Relaxed structures: Mg4AsCl5

In Mg4AsCl5, a fraction x of the Cl atoms was replaced by Br. Every composition used one cell of 10 atoms with 5 of these sites, and the atoms and the lattice relaxed.

Mg4AsCl5 (P-62m), relaxed in r2SCAN (VASP):
{"group": "P-62m", "cell": {"a": 7.465, "c": 5.146}, "sites": [["As", "1b", 0, 0, 0.5], ["Cl", "2d", "1/3", "2/3", 0.5], ["Cl", "3f", 0, 0.3447, 0], ["Mg", "1a", 0, 0, 0], ["Mg", "3g", 0, 0.3376, 0.5]]}

Mg4AsCl5 (P-62m), relaxed in LDA (Quantum ESPRESSO):
{"group": "P-62m", "cell": {"a": 7.37, "c": 5.066}, "sites": [["As", "1b", 0, 0, 0.5], ["Cl", "2d", "1/3", "2/3", 0.5], ["Cl", "3f", 0, 0.3465, 0], ["Mg", "1a", 0, 0, 0], ["Mg", "3g", 0, 0.3393, 0.5]]}

Mg4AsCl5 (P-62m), relaxed in SCAN (VASP):
{"group": "P-62m", "cell": {"a": 7.45, "c": 5.132}, "sites": [["As", "1b", 0, 0, 0.5], ["Cl", "2d", "1/3", "2/3", 0.5], ["Cl", "3f", 0, 0.344, 0], ["Mg", "1a", 0, 0, 0], ["Mg", "3g", 0, 0.3377, 0.5]]}

Mg4AsBrCl4 (Amm2), relaxed in PBEsol (VASP):
{"group": "Amm2", "cell": {"a": 5.226, "b": 13.229, "c": 7.335}, "sites": [["As", "2b", 0.5, 0, 0.0052], ["Br", "2a", 0, 0, 0.6323], ["Cl", "4d", 0, 0.1692, 0.1696], ["Cl", "4e", 0.5, 0.1704, 0.5051], ["Mg", "2a", 0, 0, 0.0125], ["Mg", "2b", 0.5, 0, 0.6606], ["Mg", "4e", 0.5, 0.1677, 0.17]]}

Mg4AsBrCl4 (Amm2), relaxed in LDA (Quantum ESPRESSO):
{"group": "Amm2", "cell": {"a": 5.146, "b": 13.366, "c": 7.022}, "sites": [["As", "2b", 0.5, 0, 0.0132], ["Br", "2a", 0, 0, 0.6151], ["Cl", "4d", 0, 0.1702, 0.1643], ["Cl", "4e", 0.5, 0.1712, 0.5145], ["Mg", "2a", 0, 0, 0.0139], ["Mg", "2b", 0.5, 0, 0.6573], ["Mg", "4e", 0.5, 0.1678, 0.1715]]}

Mg4AsBr3Cl2 (P-62m), relaxed in PBEsol (VASP):
{"group": "P-62m", "cell": {"a": 7.498, "c": 5.405}, "sites": [["As", "1b", 0, 0, 0.5], ["Br", "3f", 0, 0.3557, 0], ["Cl", "2d", "1/3", "2/3", 0.5], ["Mg", "1a", 0, 0, 0], ["Mg", "3g", 0, 0.337, 0.5]]}

Mg4AsBr3Cl2 (P-62m), relaxed in LDA (Quantum ESPRESSO):
{"group": "P-62m", "cell": {"a": 7.387, "c": 5.334}, "sites": [["As", "1b", 0, 0, 0.5], ["Br", "3f", 0, 0.3595, 0], ["Cl", "2d", "1/3", "2/3", 0.5], ["Mg", "1a", 0, 0, 0], ["Mg", "3g", 0, 0.3383, 0.5]]}

Mg4AsBr3Cl2 (P-62m), relaxed in SCAN (VASP):
{"group": "P-62m", "cell": {"a": 7.472, "c": 5.421}, "sites": [["As", "1b", 0, 0, 0.5], ["Br", "3f", 0, 0.3559, 0], ["Cl", "2d", "1/3", "2/3", 0.5], ["Mg", "1a", 0, 0, 0], ["Mg", "3g", 0, 0.3365, 0.5]]}

Mg4AsBr4Cl (P-6), relaxed in PBEsol (VASP):
{"group": "P-6", "cell": {"a": 7.656, "c": 5.412}, "sites": [["As", "1f", "2/3", "1/3", 0.5], ["Br", "1d", "1/3", "2/3", 0.5], ["Br", "3j", 0.0066, 0.3181, 0], ["Cl", "1b", 0, 0, 0.5], ["Mg", "1e", "2/3", "1/3", 0], ["Mg", "3k", 0.3302, 0.0101, 0.5]]}

Mg4AsBr4Cl (P-6), relaxed in LDA (Quantum ESPRESSO):
{"group": "P-6", "cell": {"a": 7.543, "c": 5.342}, "sites": [["As", "1f", "2/3", "1/3", 0.5], ["Br", "1d", "1/3", "2/3", 0.5], ["Br", "3j", 0.0093, 0.3168, 0], ["Cl", "1b", 0, 0, 0.5], ["Mg", "1e", "2/3", "1/3", 0], ["Mg", "3k", 0.3289, 0.0087, 0.5]]}

Mg4AsBr5 (P-62m), relaxed in r2SCAN (VASP):
{"group": "P-62m", "cell": {"a": 7.812, "c": 5.451}, "sites": [["As", "1b", 0, 0, 0.5], ["Br", "2d", "1/3", "2/3", 0.5], ["Br", "3f", 0, 0.3402, 0], ["Mg", "1a", 0, 0, 0], ["Mg", "3g", 0, 0.3226, 0.5]]}

Mg4AsBr5 (P-62m), relaxed in LDA (Quantum ESPRESSO):
{"group": "P-62m", "cell": {"a": 7.7, "c": 5.35}, "sites": [["As", "1b", 0, 0, 0.5], ["Br", "2d", "1/3", "2/3", 0.5], ["Br", "3f", 0, 0.3434, 0], ["Mg", "1a", 0, 0, 0], ["Mg", "3g", 0, 0.3246, 0.5]]}

Mg4AsBr5 (P-62m), relaxed in SCAN (VASP):
{"group": "P-62m", "cell": {"a": 7.789, "c": 5.438}, "sites": [["As", "1b", 0, 0, 0.5], ["Br", "2d", "1/3", "2/3", 0.5], ["Br", "3f", 0, 0.3405, 0], ["Mg", "1a", 0, 0, 0], ["Mg", "3g", 0, 0.3228, 0.5]]}
